Relaxed structures: Fm-3m Al(111) on Immm Nb3B4(001)

12 cells of Al(111) on 8 of Nb3B4(001), with [3-2-1] along [120]; the film is strained by +2.8% and −2.0% in the plane and −0.1% along its normal. The learned potential PET-MAD placed the film on the substrate, for up to three pairs of terminations. DFT then relaxed up to 6 Å on each side of the interface, with the rest of the substrate held and the rest of the film rigid, and the same atoms of each slab alone.

The interface (Al72B64Nb48), relaxed in r2SCAN+rVV10:
184
Lattice="3.1411 6.5964 0 -9.4232 6.5964 0 0 0 40.32" pbc="T T F"
Nb -0.002 1.648 7.183
Nb -6.284 4.947 7.183
Nb -3.143 4.947 7.183
Nb -0.002 4.947 7.183
Nb -6.284 8.245 7.183
Nb -3.143 8.245 7.183
Nb -0.002 8.245 7.183
Nb -6.284 11.543 7.183
B -1.572 3.294 7.888
B 1.569 3.294 7.888
B -7.854 6.593 7.888
B -4.713 6.593 7.888
B -1.572 6.593 7.888
B 1.569 6.593 7.888
B -4.713 9.891 7.888
B -1.572 9.891 7.888
B -3.143 3.296 8.829
B -0.002 3.297 8.829
B -6.285 6.595 8.829
B -3.143 6.595 8.829
B -0.002 6.595 8.829
B 3.139 6.595 8.829
B -6.284 9.893 8.829
B -3.143 9.893 8.829
Nb -1.573 1.648 9.731
Nb -4.715 4.946 9.731
Nb -1.573 4.946 9.731
Nb 1.568 4.946 9.731
Nb -7.856 8.244 9.731
Nb -4.715 8.244 9.731
Nb -1.573 8.244 9.731
Nb -4.714 11.543 9.731
B -3.144 3.297 10.632
B -0.003 3.297 10.632
B -6.285 6.596 10.632
B -3.144 6.596 10.632
B -0.003 6.596 10.632
B 3.138 6.596 10.632
B -6.285 9.894 10.632
B -3.144 9.894 10.632
B -4.713 3.299 11.585
B -1.572 3.299 11.585
B 1.569 3.299 11.585
B -7.854 6.597 11.585
B -4.713 6.597 11.585
B -1.572 6.597 11.585
B 1.569 6.597 11.585
B -4.713 9.895 11.585
Nb 0 1.649 12.317
Nb -6.282 4.947 12.317
Nb -3.141 4.947 12.317
Nb 0 4.947 12.317
Nb -6.282 8.246 12.317
Nb -3.141 8.245 12.317
Nb 0 8.246 12.317
Nb -6.282 11.544 12.317
Nb -4.712 3.298 14.145
Nb -1.571 3.298 14.145
Nb 1.571 3.298 14.145
Nb -7.853 6.596 14.145
Nb -4.712 6.596 14.145
Nb -1.57 6.596 14.145
Nb 1.57 6.596 14.145
Nb -4.712 9.895 14.145
B -0.003 1.647 14.901
B -6.281 4.947 14.887
B -3.138 4.943 14.897
B -0.001 4.948 14.903
B -6.284 8.248 14.886
B -3.138 8.241 14.89
B 0.002 8.248 14.905
B -6.285 11.549 14.892
B -4.706 4.944 15.847
B -4.711 8.244 15.838
B -4.715 11.547 15.842
B -1.572 1.648 15.87
B -1.572 4.943 15.856
B 1.57 4.953 15.85
B -7.855 8.243 15.85
B -1.569 8.246 15.855
Nb -6.279 6.599 16.733
Nb -3.142 6.584 16.75
Nb -6.28 9.904 16.738
Nb -3.138 9.889 16.734
Nb -0.002 0.002 16.762
Nb -3.143 3.296 16.771
Nb -0.002 3.291 16.761
Nb -0.002 6.604 16.769
B -4.712 8.239 17.643
B -1.572 1.646 17.725
B -4.712 4.941 17.665
B -1.578 4.935 17.682
B 1.573 4.967 17.667
B -7.851 8.234 17.669
B -1.574 8.249 17.684
B -4.708 11.549 17.651
B -6.28 4.946 18.538
B 0.006 1.627 18.616
B -3.162 4.928 18.601
B -0.006 4.95 18.567
B -3.156 8.229 18.559
B -6.27 8.256 18.552
B -0.008 8.256 18.626
B -6.263 11.563 18.58
Nb -4.739 6.608 19.345
Nb -7.825 9.903 19.311
Nb -4.689 9.882 19.307
Nb -1.556 3.314 19.417
Nb -7.758 6.581 19.353
Nb -1.614 6.596 19.356
Nb 1.554 6.564 19.432
Nb -1.662 9.901 19.378
Al 0.345 1.58 21.032
Al -6.063 11.549 21.026
Al -3.373 4.927 21.108
Al -0.29 8.357 21.075
Al -6.269 8.626 21.129
Al -3.189 7.932 21.214
Al -3.581 10.44 21.697
Al 1.029 4.124 21.812
Al -5.826 6.238 21.819
Al -0.986 5.843 21.858
Al -1.44 3.164 22.106
Al 1.581 6.818 22.128
Al -4.678 3.496 23.814
Al -6.722 7.928 23.841
Al -6.465 10.679 23.833
Al -4.124 8.969 23.92
Al -6.997 5.14 24.012
Al -4.386 6.246 24.049
Al -1.84 7.384 23.985
Al -2.444 1.794 24.07
Al 0.33 2.83 24.071
Al -2.164 4.646 24.082
Al 0.504 5.589 24.137
Al -9.269 6.763 24.077
Al -0.697 1.615 26.331
Al -3.052 3.264 26.331
Al -0.435 4.364 26.331
Al -5.408 4.914 26.331
Al 2.183 5.463 26.331
Al -2.791 6.013 26.331
Al -7.764 6.563 26.331
Al -0.173 7.112 26.331
Al -5.146 7.662 26.331
Al -2.529 8.762 26.331
Al -7.502 9.311 26.331
Al -4.885 10.411 26.331
Al -1.395 3.081 28.626
Al 1.223 4.181 28.626
Al -3.75 4.73 28.626
Al -1.133 5.83 28.626
Al -6.106 6.38 28.626
Al 1.485 6.929 28.626
Al -3.489 7.479 28.626
Al -8.462 8.029 28.626
Al -0.871 8.578 28.626
Al -5.844 9.128 28.626
Al -3.227 10.227 28.626
Al -5.583 11.877 28.626
Al -0.025 0.139 30.915
Al -2.381 1.788 30.915
Al 0.236 2.887 30.915
Al -4.737 3.437 30.915
Al -2.12 4.536 30.915
Al -7.093 5.086 30.915
Al 0.498 5.636 30.915
Al -4.475 6.185 30.915
Al -1.858 7.285 30.915
Al -6.831 7.834 30.915
Al -4.214 8.934 30.915
Al -6.569 10.583 30.915
Al -0.742 1.594 33.228
Al -3.097 3.244 33.228
Al -0.48 4.343 33.228
Al -5.453 4.893 33.228
Al 2.138 5.442 33.228
Al -2.836 5.992 33.228
Al -7.809 6.542 33.228
Al -0.218 7.091 33.228
Al -5.192 7.641 33.228
Al -2.574 8.741 33.228
Al -7.547 9.29 33.228
Al -4.93 10.39 33.228

The strained slab of Fm-3m Al(111) alone (Al72), relaxed in r2SCAN+rVV10:
72
Lattice="3.1411 6.5964 0 -9.4232 6.5964 0 0 0 25.6" pbc="T T F"
Al -1.319 3.135 6.99
Al 1.298 4.234 6.99
Al -3.675 4.784 6.99
Al -1.058 5.883 6.99
Al -6.031 6.433 6.99
Al 1.56 6.983 6.99
Al -3.413 7.532 6.99
Al -8.387 8.082 6.99
Al -0.796 8.632 6.99
Al -5.769 9.181 6.99
Al -3.152 10.281 6.99
Al -5.507 11.93 6.99
Al 0.032 0.177 9.314
Al -2.324 1.827 9.314
Al 0.294 2.926 9.314
Al -4.679 3.476 9.314
Al -2.062 4.575 9.314
Al -7.035 5.125 9.314
Al 0.556 5.674 9.314
Al -4.418 6.224 9.314
Al -1.8 7.324 9.314
Al -6.773 7.873 9.314
Al -4.156 8.973 9.314
Al -6.512 10.622 9.314
Al -0.713 1.629 11.653
Al -3.068 3.278 11.653
Al -0.451 4.377 11.653
Al -5.424 4.927 11.653
Al 2.167 5.477 11.653
Al -2.807 6.026 11.653
Al -7.78 6.576 11.653
Al -0.189 7.126 11.653
Al -5.162 7.675 11.653
Al -2.545 8.775 11.653
Al -7.518 9.324 11.653
Al -4.901 10.424 11.653
Al -1.411 3.094 13.948
Al 1.207 4.194 13.948
Al -3.766 4.744 13.948
Al -1.149 5.843 13.948
Al -6.122 6.393 13.948
Al 1.469 6.942 13.948
Al -3.505 7.492 13.948
Al -8.478 8.042 13.948
Al -0.887 8.591 13.948
Al -5.86 9.141 13.948
Al -3.243 10.241 13.948
Al -5.599 11.89 13.948
Al -0.042 0.152 16.237
Al -2.397 1.801 16.237
Al 0.22 2.9 16.237
Al -4.753 3.45 16.237
Al -2.136 4.549 16.237
Al -7.109 5.099 16.237
Al 0.482 5.649 16.237
Al -4.491 6.198 16.237
Al -1.874 7.298 16.237
Al -6.847 7.847 16.237
Al -4.23 8.947 16.237
Al -6.586 10.596 16.237
Al -0.758 1.608 18.55
Al -3.114 3.257 18.55
Al -0.496 4.356 18.55
Al -5.469 4.906 18.55
Al 2.122 5.455 18.55
Al -2.852 6.005 18.55
Al -7.825 6.555 18.55
Al -0.234 7.105 18.55
Al -5.208 7.654 18.55
Al -2.59 8.754 18.55
Al -7.563 9.303 18.55
Al -4.946 10.403 18.55
